Relaxed structures from a DFT study of these cases:
- W(CO)6 adsorbed on a full inhibitor layer of butanethiol (bound by BuSH → C4H9S* + ½ H2; 5.6 per nm²) on bare TiN(100)
- the reaction [C4H9S]* + W(CO)6 → [C4H9S]W(CO)5* + CO at a full inhibitor layer of butanethiol (bound by BuSH → C4H9S* + ½ H2; 5.6 per nm²) on bare TiN(100)
- the reaction W(CO)6 → W(CO)5* + CO* at a full inhibitor layer of butanethiol (bound by BuSH → C4H9S* + ½ H2; 5.6 per nm²) on bare TiN(100)
- W(CO)6 adsorbed on a full inhibitor layer of butanethiol (bound by BuSH → C4H9S* + ½ H2; 5.6 per nm²), less one molecule per cell, on bare TiN(100)
- the reaction W(CO)6 → W(CO)5* + CO* at a full inhibitor layer of butanethiol (bound by BuSH → C4H9S* + ½ H2; 5.6 per nm²), less one molecule per cell, on bare TiN(100)
- the reaction [C4H9S]* + W(CO)6 → [C4H9S]W(CO)5* + CO at a full inhibitor layer of butanethiol (bound by BuSH → C4H9S* + ½ H2; 5.6 per nm²), less one molecule per cell, on bare TiN(100)

They can include metastable forms and reference structures, such as a clean host or a free molecule. Learned potentials proposed many of the starting structures, and made any amorphous part.

A slab (C36H81N80S9Ti80), relaxed in r2SCAN+rVV10 with the first 80 atoms held:
286
Lattice="13.3585 0 0 0 13.3585 0 0 0 27.5" pbc="T T F"
N 0 0 6
N 6.679 0 6
Ti 4.676 0.668 6
Ti 11.355 0.668 6
N 2.672 1.336 6
N 9.351 1.336 6
Ti 0.668 2.004 6
Ti 7.347 2.004 6
N 5.343 2.672 6
N 12.023 2.672 6
Ti 3.34 3.34 6
Ti 10.019 3.34 6
N 1.336 4.008 6
N 8.015 4.008 6
Ti 6.011 4.676 6
Ti 12.691 4.676 6
N 4.008 5.343 6
N 10.687 5.343 6
Ti 2.004 6.011 6
Ti 8.683 6.011 6
N 0 6.679 6
N 6.679 6.679 6
Ti 4.676 7.347 6
Ti 11.355 7.347 6
N 2.672 8.015 6
N 9.351 8.015 6
Ti 0.668 8.683 6
Ti 7.347 8.683 6
N 5.343 9.351 6
N 12.023 9.351 6
Ti 3.34 10.019 6
Ti 10.019 10.019 6
N 1.336 10.687 6
N 8.015 10.687 6
Ti 6.011 11.355 6
Ti 12.691 11.355 6
N 4.008 12.023 6
N 10.687 12.023 6
Ti 2.004 12.691 6
Ti 8.683 12.691 6
Ti 0 0 8.112
Ti 6.679 0 8.112
N 4.676 0.668 8.112
N 11.355 0.668 8.112
Ti 2.672 1.336 8.112
Ti 9.351 1.336 8.112
N 0.668 2.004 8.112
N 7.347 2.004 8.112
Ti 5.343 2.672 8.112
Ti 12.023 2.672 8.112
N 3.34 3.34 8.112
N 10.019 3.34 8.112
Ti 1.336 4.008 8.112
Ti 8.015 4.008 8.112
N 6.011 4.676 8.112
N 12.691 4.676 8.112
Ti 4.008 5.343 8.112
Ti 10.687 5.343 8.112
N 2.004 6.011 8.112
N 8.683 6.011 8.112
Ti 0 6.679 8.112
Ti 6.679 6.679 8.112
N 4.676 7.347 8.112
N 11.355 7.347 8.112
Ti 2.672 8.015 8.112
Ti 9.351 8.015 8.112
N 0.668 8.683 8.112
N 7.347 8.683 8.112
Ti 5.343 9.351 8.112
Ti 12.023 9.351 8.112
N 3.34 10.019 8.112
N 10.019 10.019 8.112
Ti 1.336 10.687 8.112
Ti 8.015 10.687 8.112
N 6.011 11.355 8.112
N 12.691 11.355 8.112
Ti 4.008 12.023 8.112
Ti 10.687 12.023 8.112
N 2.004 12.691 8.112
N 8.683 12.691 8.112
Ti 4.69 0.654 10.213
Ti 11.372 0.676 10.224
N 2.67 1.338 10.237
Ti 0.634 1.996 10.218
Ti 7.36 2.022 10.243
Ti 10.035 3.314 10.249
Ti 3.352 3.356 10.247
N 1.334 4.003 10.25
Ti 5.999 4.662 10.237
Ti 12.688 4.677 10.219
N 10.681 5.343 10.241
Ti 1.986 6.018 10.224
Ti 8.669 6.02 10.214
Ti 4.686 7.335 10.236
Ti 11.341 7.366 10.221
Ti 0.676 8.691 10.223
Ti 7.33 8.677 10.234
Ti 3.33 10 10.231
Ti 10.024 10.03 10.22
Ti 6.026 11.357 10.222
Ti 12.676 11.351 10.236
Ti 2.014 12.67 10.206
Ti 8.676 12.697 10.245
N 6.684 0.011 10.268
N 9.359 1.329 10.279
N 5.345 2.664 10.27
N 12.023 2.678 10.253
N 8.02 4.012 10.277
N 3.997 5.346 10.273
N 6.676 6.667 10.273
N 13.344 6.688 10.261
N 2.675 8.002 10.271
N 9.339 8.029 10.261
N 5.336 9.353 10.268
N 12.025 9.35 10.267
N 1.329 10.688 10.264
N 8.019 10.682 10.269
N 4.016 12.004 10.258
N 10.682 12.035 10.271
N 0.01 13.345 10.272
N 4.615 0.618 12.237
N 11.433 0.685 12.242
Ti 2.679 1.337 12.217
Ti 10.683 5.343 12.226
N 8.729 6.051 12.245
N 2.072 12.704 12.231
N 0.698 1.982 12.33
N 7.418 2.035 12.302
Ti 1.314 4.012 12.258
N 5.942 4.639 12.301
N 12.678 4.721 12.312
N 1.916 5.988 12.275
N 11.278 7.334 12.273
N 4.727 7.371 12.277
N 0.72 8.71 12.263
N 7.279 8.65 12.293
N 3.273 9.981 12.288
N 10.075 10.055 12.254
N 12.627 11.327 12.3
N 6.069 11.384 12.257
N 8.613 12.662 12.295
Ti 6.664 0.037 12.369
Ti 9.388 1.326 12.388
Ti 5.338 2.663 12.38
N 3.329 3.333 12.432
N 10.03 3.341 12.407
Ti 8.021 4.02 12.394
Ti 3.988 5.341 12.389
Ti 6.697 6.643 12.375
Ti 13.33 6.711 12.367
Ti 2.68 7.976 12.367
Ti 9.33 8.057 12.367
Ti 12.037 9.328 12.368
Ti 5.335 9.364 12.378
Ti 1.331 10.71 12.373
Ti 8.022 10.676 12.374
Ti 4.029 11.979 12.355
Ti 10.678 12.042 12.385
Ti 0.028 13.325 12.381
Ti 12.076 2.669 12.462
S 10.261 0.085 14.511
S 6.022 1.447 14.515
S 7.669 5.38 14.54
S 3.576 6.647 14.532
S 12.93 8.062 14.523
S 8.932 9.473 14.517
S 4.931 10.759 14.516
S 0.962 12.129 14.5
H 3.894 0.325 14.699
S 12.618 2.781 14.788
H 11.012 4.566 15.104
H 1.366 5.826 15.075
H 10.717 7.271 15.119
H 2.755 9.91 15.142
H 8.048 12.654 15.11
H 10.263 2.973 15.169
H 5.524 4.514 15.21
H 6.748 8.664 15.154
H 12.132 11.375 15.193
C 4.552 0.857 15.4
H 3.394 2.674 15.372
C 11.128 3.55 15.507
C 2.31 5.92 15.625
C 6.476 4.68 15.726
C 11.67 7.379 15.651
C 7.704 8.791 15.673
C 3.707 10.056 15.666
C 13.097 11.511 15.694
C 8.958 12.917 15.661
H 2.64 4.913 15.898
H 6.856 3.702 16.029
H 12.005 6.382 15.95
H 8.055 7.795 15.952
H 4.072 9.066 15.951
H 0.079 10.524 16.018
H 4.894 0.105 16.116
H 8.349 1.557 16.052
C 3.787 1.962 16.112
H 9.308 12.01 16.162
H 1.972 0.831 16.289
H 12.601 0.075 16.516
H 1.781 7.778 16.543
H 11.114 9.248 16.543
C 8.685 0.696 16.636
H 5.881 6.549 16.592
H 7.118 10.64 16.605
H 3.057 11.886 16.578
H 4.473 2.528 16.75
C 2.645 1.391 16.946
C 6.287 5.59 16.928
C 2.124 6.789 16.862
C 11.511 8.281 16.868
C 7.539 9.673 16.903
C 3.523 10.945 16.887
C 12.973 12.466 16.872
H 1.374 3.141 16.993
C 11.15 3.591 17.026
H 9.625 0.987 17.12
H 9.014 3.465 17.192
H 9.628 5.098 17.185
H 3.099 6.935 17.344
H 12.501 8.475 17.297
H 8.526 9.875 17.336
H 4.508 11.198 17.3
H 0.611 12.648 17.29
H 6.831 13.141 17.253
H 11.358 2.583 17.406
H 11.974 4.224 17.377
H 7.264 5.797 17.382
H 0.161 6.103 17.401
H 4.378 4.798 17.528
H 9.614 7.499 17.526
H 5.669 8.805 17.51
C 9.821 4.096 17.579
H 1.692 10.041 17.559
H 11.068 11.741 17.565
C 7.647 0.359 17.707
H 3.059 0.668 17.658
C 1.856 2.455 17.693
C 1.144 6.206 17.874
C 10.612 7.682 17.943
C 5.361 4.982 17.977
C 6.65 9.014 17.953
C 2.68 10.281 17.969
C 12.07 11.922 17.971
H 7.196 1.29 18.07
H 1.454 5.194 18.15
H 11.005 6.701 18.233
H 7.074 8.041 18.218
H 3.134 9.321 18.243
H 1.067 2.008 18.303
H 5.748 4 18.277
H 12.446 10.946 18.3
H 2.506 3.034 18.355
H 8.693 12.013 18.562
H 11.59 0.481 18.861
H 4.804 6.848 18.938
H 0.755 8.094 18.877
H 10.123 9.562 18.915
C 8.241 12.955 18.884
H 6.055 10.83 18.981
H 2.043 12.098 18.972
C 9.775 4.105 19.1
C 1.029 7.066 19.128
C 5.206 5.868 19.207
C 10.504 8.571 19.175
C 6.479 9.85 19.212
C 2.528 11.148 19.211
C 11.986 12.866 19.162
H 9.023 0.19 19.364
H 9.91 3.097 19.5
H 8.819 4.484 19.469
H 10.567 4.732 19.518
H 11.483 8.71 19.641
H 3.504 11.378 19.647
H 7.489 12.717 19.637
H 12.976 13.034 19.595
H 6.17 6.036 19.694
H 1.98 7.103 19.665
H 7.438 10.017 19.706
H 0.274 6.675 19.814
H 4.533 5.421 19.941
H 9.835 8.14 19.923
H 5.815 9.358 19.926
H 11.339 12.471 19.948
H 1.928 10.651 19.976

A slab (C42H81N80O6S9Ti80W), relaxed in r2SCAN+rVV10 with the first 80 atoms held:
299
Lattice="13.3585 0 0 0 13.3585 0 0 0 32.5" pbc="T T F"
N 0 0 6
N 6.679 0 6
Ti 4.676 0.668 6
Ti 11.355 0.668 6
N 2.672 1.336 6
N 9.351 1.336 6
Ti 0.668 2.004 6
Ti 7.347 2.004 6
N 5.343 2.672 6
N 12.023 2.672 6
Ti 3.34 3.34 6
Ti 10.019 3.34 6
N 1.336 4.008 6
N 8.015 4.008 6
Ti 6.011 4.676 6
Ti 12.691 4.676 6
N 4.008 5.343 6
N 10.687 5.343 6
Ti 2.004 6.011 6
Ti 8.683 6.011 6
N 0 6.679 6
N 6.679 6.679 6
Ti 4.676 7.347 6
Ti 11.355 7.347 6
N 2.672 8.015 6
N 9.351 8.015 6
Ti 0.668 8.683 6
Ti 7.347 8.683 6
N 5.343 9.351 6
N 12.023 9.351 6
Ti 3.34 10.019 6
Ti 10.019 10.019 6
N 1.336 10.687 6
N 8.015 10.687 6
Ti 6.011 11.355 6
Ti 12.691 11.355 6
N 4.008 12.023 6
N 10.687 12.023 6
Ti 2.004 12.691 6
Ti 8.683 12.691 6
Ti 0 0 8.112
Ti 6.679 0 8.112
N 4.676 0.668 8.112
N 11.355 0.668 8.112
Ti 2.672 1.336 8.112
Ti 9.351 1.336 8.112
N 0.668 2.004 8.112
N 7.347 2.004 8.112
Ti 5.343 2.672 8.112
Ti 12.023 2.672 8.112
N 3.34 3.34 8.112
N 10.019 3.34 8.112
Ti 1.336 4.008 8.112
Ti 8.015 4.008 8.112
N 6.011 4.676 8.112
N 12.691 4.676 8.112
Ti 4.008 5.343 8.112
Ti 10.687 5.343 8.112
N 2.004 6.011 8.112
N 8.683 6.011 8.112
Ti 0 6.679 8.112
Ti 6.679 6.679 8.112
N 4.676 7.347 8.112
N 11.355 7.347 8.112
Ti 2.672 8.015 8.112
Ti 9.351 8.015 8.112
N 0.668 8.683 8.112
N 7.347 8.683 8.112
Ti 5.343 9.351 8.112
Ti 12.023 9.351 8.112
N 3.34 10.019 8.112
N 10.019 10.019 8.112
Ti 1.336 10.687 8.112
Ti 8.015 10.687 8.112
N 6.011 11.355 8.112
N 12.691 11.355 8.112
Ti 4.008 12.023 8.112
Ti 10.687 12.023 8.112
N 2.004 12.691 8.112
N 8.683 12.691 8.112
Ti 4.672 0.658 10.234
Ti 11.377 0.652 10.227
Ti 7.344 2.018 10.209
Ti 10.034 3.323 10.246
N 1.337 4.001 10.232
Ti 5.993 4.663 10.236
Ti 12.703 4.668 10.227
N 10.686 5.34 10.237
Ti 1.993 6.016 10.212
Ti 8.669 6.022 10.202
Ti 4.682 7.347 10.225
Ti 11.343 7.357 10.211
Ti 0.686 8.691 10.229
Ti 7.332 8.683 10.233
Ti 3.332 10.011 10.227
Ti 10.034 10.039 10.225
Ti 12.676 11.348 10.239
Ti 6.028 11.364 10.215
Ti 2.012 12.681 10.226
Ti 8.688 12.68 10.236
N 6.686 0.009 10.267
N 2.665 1.337 10.261
N 9.36 1.329 10.255
Ti 0.644 2 10.269
N 5.337 2.663 10.273
N 12.023 2.667 10.273
Ti 3.34 3.341 10.253
N 8.016 4.014 10.261
N 3.998 5.345 10.273
N 6.673 6.67 10.265
N 13.348 6.686 10.252
N 2.676 8.009 10.268
N 9.34 8.03 10.255
N 12.03 9.342 10.269
N 5.338 9.359 10.268
N 1.332 10.687 10.264
N 8.023 10.68 10.27
N 4.014 12.013 10.269
N 10.687 12.026 10.259
N 0.01 13.347 10.284
N 7.408 2.041 12.219
Ti 10.688 5.341 12.223
N 1.947 6.01 12.244
N 8.73 6.05 12.231
N 11.276 7.327 12.244
N 6.084 11.394 12.23
N 4.632 0.627 12.297
N 11.382 0.662 12.283
Ti 2.667 1.342 12.309
Ti 9.367 1.325 12.269
Ti 1.326 4.022 12.273
N 5.941 4.641 12.293
N 12.68 4.699 12.337
N 4.726 7.371 12.258
N 7.269 8.65 12.277
N 0.72 8.704 12.298
Ti 12.041 9.311 12.348
N 3.287 9.985 12.294
N 10.077 10.044 12.266
N 12.642 11.313 12.281
N 2.057 12.704 12.256
N 8.656 12.682 12.336
Ti 6.681 0.024 12.377
N 0.666 1.992 12.399
Ti 5.35 2.646 12.375
Ti 12.026 2.668 12.446
N 3.349 3.341 12.394
N 10.011 3.346 12.374
Ti 8.012 4.032 12.362
Ti 3.995 5.356 12.369
Ti 6.686 6.648 12.364
Ti 13.346 6.69 12.357
Ti 2.687 7.985 12.388
Ti 9.325 8.035 12.36
Ti 5.34 9.378 12.372
Ti 1.351 10.69 12.401
Ti 8.041 10.673 12.371
Ti 4.033 12.007 12.371
Ti 0.005 13.308 12.366
Ti 10.68 12.024 12.499
O 1.452 4.352 14.391
S 6.434 1.495 14.488
S 7.644 5.391 14.492
S 12.885 7.781 14.537
S 8.88 9.344 14.494
S 5.026 10.883 14.491
S 3.661 6.867 14.576
S 1.06 11.87 14.553
O 2.483 1.307 14.733
H 9.605 3.147 14.754
S 10.704 12.831 14.759
H 10.686 6.815 14.873
S 11.894 2.656 14.979
H 6.64 8.633 15.076
H 5.501 4.519 15.186
H 2.931 10.043 15.307
H 12.442 10.703 15.275
C 1.083 3.855 15.376
C 1.671 1.563 15.528
C 11.589 6.924 15.492
C 10.176 2.782 15.609
H 1.546 6.312 15.592
C 7.598 8.683 15.606
C 6.473 4.654 15.672
H 11.956 5.919 15.727
C 0.068 10.895 15.714
H 4.934 0.069 15.757
H 9.848 1.763 15.813
H 7.887 7.659 15.839
H 0.564 9.927 15.813
C 3.908 10.228 15.76
H 8.765 11.86 15.796
H 6.861 3.66 15.909
C 5.513 0.968 15.975
C 2.557 6.437 15.975
H 4.327 9.263 16.046
C 9.803 11.999 16.109
H 4.823 1.774 16.24
H 10.228 11.003 16.246
H 2.907 5.487 16.391
H 10.947 8.72 16.446
H 2.19 8.444 16.528
H 9.071 4.31 16.608
H 7.025 10.484 16.641
H 7.28 0.012 16.694
H 5.797 6.411 16.703
H 3.256 12.062 16.674
W 0.446 2.626 16.758
C 9.96 3.703 16.806
C 11.286 7.724 16.751
H 10.78 4.418 16.863
C 6.352 5.496 16.929
C 7.484 9.517 16.876
C 2.522 7.531 17.024
C 3.811 11.159 16.96
H 12.664 12.441 16.964
C 6.558 0.746 17.066
C 13.291 11.556 17.075
H 9.375 0.413 17.231
H 7.112 1.685 17.18
H 9.294 7.02 17.175
H 4.821 11.484 17.221
H 7.353 5.805 17.25
H 12.22 7.868 17.3
H 8.489 9.732 17.251
H 3.53 7.722 17.405
H 0.912 11.903 17.42
C 9.886 12.82 17.387
H 5.693 8.562 17.601
H 10.927 13.069 17.601
C 10.261 7.095 17.683
H 4.675 4.438 17.776
H 0.685 6.729 17.785
H 11.687 10.307 17.765
C 12.955 4.065 17.93
H 10.562 6.075 17.914
H 2.161 10.172 17.938
H 8.955 2.267 18.022
C 6.696 8.807 17.971
H 13.273 9.632 17.987
C 1.908 2.888 18.051
C 9.775 2.982 18.136
C 5.689 4.735 18.068
C 12.704 10.563 18.075
C 13.114 1.262 18.153
H 6.242 3.802 18.232
C 1.577 7.22 18.184
H 7.177 7.85 18.188
C 3.167 10.519 18.188
H 3.97 0.907 18.3
C 6.043 0.302 18.436
H 10.66 2.379 18.368
H 8.225 11.899 18.401
H 5.804 12.596 18.408
H 3.735 9.626 18.466
H 1.231 8.161 18.624
C 9.275 12.131 18.601
O 12.649 4.89 18.668
H 9.828 8.902 18.818
H 9.773 11.169 18.768
C 4.842 1.082 18.932
H 5.036 2.154 18.933
O 2.693 3.108 18.87
H 2.689 5.485 18.882
C 10.122 7.863 18.989
O 12.84 0.673 19.095
H 8.584 4.535 19.059
H 6.097 10.573 19.087
H 6.865 0.399 19.15
H 5.147 6.493 19.211
H 2.525 12.359 19.154
C 9.451 3.912 19.297
C 2.204 6.375 19.282
C 6.589 9.612 19.257
C 5.649 5.536 19.361
C 3.102 11.459 19.382
H 10.281 4.578 19.533
H 11.073 7.876 19.529
C 12.693 10.994 19.533
H 9.373 7.409 19.643
H 8.903 0.594 19.723
H 6.661 5.748 19.72
H 7.577 9.819 19.674
H 4.099 11.779 19.687
H 12 11.814 19.709
H 2.964 6.95 19.816
H 4.568 0.796 19.949
H 0.323 11.325 19.858
C 9.383 12.982 19.861
H 1.461 6.048 20.011
H 6.012 9.075 20.014
H 5.116 4.999 20.148
H 10.425 13.176 20.123
H 9.215 3.344 20.2
H 12.39 10.161 20.172
H 2.635 10.971 20.241
H 8.908 12.492 20.714
O 9.048 9.908 23.866
C 9.482 9.222 24.646

A slab (C41H81N80O5S9Ti80W), relaxed in r2SCAN+rVV10 with the first 80 atoms held:
297
Lattice="13.3585 0 0 0 13.3585 0 0 0 32.5" pbc="T T F"
N 0 0 6
N 6.679 0 6
Ti 4.676 0.668 6
Ti 11.355 0.668 6
N 2.672 1.336 6
N 9.351 1.336 6
Ti 0.668 2.004 6
Ti 7.347 2.004 6
N 5.343 2.672 6
N 12.023 2.672 6
Ti 3.34 3.34 6
Ti 10.019 3.34 6
N 1.336 4.008 6
N 8.015 4.008 6
Ti 6.011 4.676 6
Ti 12.691 4.676 6
N 4.008 5.343 6
N 10.687 5.343 6
Ti 2.004 6.011 6
Ti 8.683 6.011 6
N 0 6.679 6
N 6.679 6.679 6
Ti 4.676 7.347 6
Ti 11.355 7.347 6
N 2.672 8.015 6
N 9.351 8.015 6
Ti 0.668 8.683 6
Ti 7.347 8.683 6
N 5.343 9.351 6
N 12.023 9.351 6
Ti 3.34 10.019 6
Ti 10.019 10.019 6
N 1.336 10.687 6
N 8.015 10.687 6
Ti 6.011 11.355 6
Ti 12.691 11.355 6
N 4.008 12.023 6
N 10.687 12.023 6
Ti 2.004 12.691 6
Ti 8.683 12.691 6
Ti 0 0 8.112
Ti 6.679 0 8.112
N 4.676 0.668 8.112
N 11.355 0.668 8.112
Ti 2.672 1.336 8.112
Ti 9.351 1.336 8.112
N 0.668 2.004 8.112
N 7.347 2.004 8.112
Ti 5.343 2.672 8.112
Ti 12.023 2.672 8.112
N 3.34 3.34 8.112
N 10.019 3.34 8.112
Ti 1.336 4.008 8.112
Ti 8.015 4.008 8.112
N 6.011 4.676 8.112
N 12.691 4.676 8.112
Ti 4.008 5.343 8.112
Ti 10.687 5.343 8.112
N 2.004 6.011 8.112
N 8.683 6.011 8.112
Ti 0 6.679 8.112
Ti 6.679 6.679 8.112
N 4.676 7.347 8.112
N 11.355 7.347 8.112
Ti 2.672 8.015 8.112
Ti 9.351 8.015 8.112
N 0.668 8.683 8.112
N 7.347 8.683 8.112
Ti 5.343 9.351 8.112
Ti 12.023 9.351 8.112
N 3.34 10.019 8.112
N 10.019 10.019 8.112
Ti 1.336 10.687 8.112
Ti 8.015 10.687 8.112
N 6.011 11.355 8.112
N 12.691 11.355 8.112
Ti 4.008 12.023 8.112
Ti 10.687 12.023 8.112
N 2.004 12.691 8.112
N 8.683 12.691 8.112
Ti 4.672 0.659 10.233
Ti 11.378 0.662 10.23
Ti 7.351 2.016 10.217
Ti 3.341 3.341 10.25
N 1.338 4.003 10.231
Ti 5.995 4.661 10.236
Ti 12.703 4.67 10.227
N 10.685 5.338 10.24
Ti 1.991 6.02 10.211
Ti 8.671 6.02 10.206
Ti 4.682 7.347 10.224
Ti 11.343 7.357 10.212
Ti 0.684 8.693 10.227
Ti 7.33 8.679 10.231
Ti 3.329 10.011 10.227
Ti 10.032 10.033 10.223
Ti 12.678 11.349 10.239
Ti 6.026 11.362 10.214
Ti 2.011 12.683 10.225
Ti 8.683 12.686 10.238
N 6.683 0.009 10.266
N 2.665 1.338 10.262
N 9.363 1.326 10.27
Ti 0.645 2.001 10.265
N 5.339 2.662 10.274
N 12.023 2.671 10.272
Ti 10.031 3.317 10.251
N 8.017 4.012 10.266
N 3.999 5.345 10.271
N 6.674 6.667 10.264
N 13.348 6.687 10.254
N 2.675 8.011 10.266
N 9.34 8.027 10.254
N 12.028 9.344 10.268
N 5.336 9.359 10.267
N 1.331 10.69 10.264
N 8.022 10.679 10.267
N 4.012 12.013 10.266
N 10.686 12.028 10.263
N 0.009 13.349 10.284
N 7.413 2.034 12.229
Ti 10.69 5.339 12.231
N 1.947 6.015 12.24
N 8.731 6.046 12.237
N 11.275 7.325 12.247
N 6.081 11.391 12.226
N 4.626 0.626 12.292
N 11.4 0.677 12.277
Ti 2.663 1.344 12.304
Ti 9.376 1.306 12.319
Ti 1.331 4.025 12.273
N 5.939 4.639 12.288
N 12.689 4.705 12.327
N 4.725 7.37 12.258
N 7.267 8.647 12.272
N 0.721 8.708 12.286
N 3.283 9.987 12.295
N 10.076 10.042 12.267
N 12.631 11.314 12.286
N 2.058 12.705 12.257
N 8.638 12.67 12.32
Ti 6.678 0.023 12.375
N 0.669 1.997 12.396
Ti 5.346 2.648 12.378
Ti 12.025 2.68 12.434
N 3.353 3.34 12.387
N 10.008 3.343 12.385
Ti 8.019 4.025 12.37
Ti 3.994 5.361 12.359
Ti 6.689 6.646 12.364
Ti 13.345 6.695 12.355
Ti 2.685 7.991 12.39
Ti 9.326 8.036 12.358
Ti 12.037 9.312 12.358
Ti 5.336 9.376 12.368
Ti 1.342 10.695 12.395
Ti 8.036 10.672 12.366
Ti 4.031 12.009 12.368
Ti 10.683 12.022 12.443
Ti 0.008 13.317 12.376
O 1.558 4.363 14.38
S 6.381 1.499 14.487
S 7.608 5.382 14.491
S 12.878 7.876 14.518
S 8.867 9.339 14.489
S 5.009 10.907 14.481
S 0.99 11.93 14.537
S 3.631 6.914 14.572
S 10.528 13.05 14.664
O 2.385 1.331 14.812
H 10.683 6.931 14.919
H 9.506 2.877 14.989
S 11.891 3.025 14.979
H 5.425 4.559 15.111
H 6.633 8.596 15.053
H 2.887 10.101 15.255
H 12.291 10.902 15.259
C 1.193 3.941 15.402
C 11.591 7.065 15.523
C 1.584 1.644 15.596
C 6.384 4.668 15.63
H 1.495 6.386 15.564
C 7.585 8.667 15.592
H 8.526 12.067 15.589
H 4.725 0.159 15.65
C 3.856 10.277 15.728
C 13.276 11.058 15.711
C 10.26 2.832 15.781
H 11.958 6.069 15.793
H 7.889 7.649 15.838
C 5.364 1.001 15.919
H 6.738 3.665 15.876
H 0.36 10.07 15.862
C 2.5 6.524 15.96
H 4.258 9.31 16.03
C 9.552 12.191 15.95
H 9.968 11.188 16.063
H 10.249 1.824 16.186
H 4.729 1.854 16.175
H 9.601 4.785 16.405
H 2.844 5.587 16.407
H 10.915 8.88 16.431
H 2.13 8.543 16.451
H 5.736 6.453 16.627
H 6.991 10.475 16.596
H 3.225 12.132 16.613
H 6.974 13.207 16.701
W 0.41 2.816 16.794
C 11.3 7.908 16.757
C 9.993 3.87 16.858
C 6.241 5.516 16.88
C 7.447 9.512 16.851
C 3.744 11.216 16.919
H 12.558 12.69 16.893
C 6.343 0.674 17.042
C 2.453 7.645 16.977
C 13.158 11.789 17.04
H 7.01 1.535 17.145
H 9.079 0.542 17.156
H 7.24 5.783 17.241
H 8.445 9.731 17.24
H 4.755 11.51 17.21
H 10.939 4.137 17.327
H 9.348 7.147 17.262
H 12.243 8.103 17.273
C 9.598 12.947 17.27
H 3.459 7.839 17.361
H 0.79 12.122 17.369
H 8.062 3.203 17.542
H 10.636 13.181 17.507
H 5.644 8.564 17.551
H 4.478 4.548 17.658
H 0.596 6.906 17.746
C 10.33 7.262 17.735
H 2.029 10.286 17.825
H 11.532 10.597 17.782
C 6.639 8.814 17.939
C 9.062 3.361 17.954
C 13.03 4.302 17.968
C 5.494 4.792 17.991
H 10.674 6.255 17.969
H 3.713 0.984 18.135
C 12.637 1.642 18.051
C 1.498 7.38 18.139
H 13.111 9.933 18.095
C 3.034 10.598 18.121
C 12.544 10.87 18.093
C 1.775 2.942 18.22
H 5.988 3.833 18.179
H 7.116 7.859 18.177
H 7.948 11.938 18.22
H 9.416 2.381 18.288
C 5.759 0.341 18.419
H 3.559 9.685 18.419
C 8.984 12.198 18.448
H 5.501 12.643 18.469
H 1.175 8.34 18.555
H 9.51 11.248 18.593
C 4.555 1.172 18.805
H 4.775 2.238 18.761
O 12.749 5.091 18.755
O 11.984 1.197 18.879
H 8.628 5.282 18.878
H 2.517 5.609 18.886
H 9.86 9.071 18.851
C 10.203 8.05 19.032
H 6.013 10.591 19.023
O 2.465 3.121 19.128
H 4.997 6.578 19.111
H 2.425 12.457 19.074
H 6.55 0.482 19.16
C 8.985 4.289 19.159
C 6.502 9.633 19.214
C 5.444 5.597 19.281
C 2.098 6.546 19.257
C 2.942 11.527 19.323
H 11.171 8.114 19.538
C 12.513 11.43 19.506
H 8.574 0.626 19.614
H 9.968 4.414 19.619
H 11.865 12.3 19.577
H 6.449 5.757 19.678
H 2.905 7.094 19.748
H 9.497 7.579 19.72
H 7.48 9.845 19.652
H 3.932 11.792 19.698
C 9.033 13.001 19.743
H 4.218 0.949 19.818
H 0.15 11.734 19.832
H 8.307 3.893 19.918
H 4.853 5.09 20.046
H 1.356 6.297 20.016
H 5.909 9.102 19.963
H 2.399 11.049 20.141
H 10.057 13.168 20.075
H 12.142 10.682 20.211
H 8.499 12.488 20.546
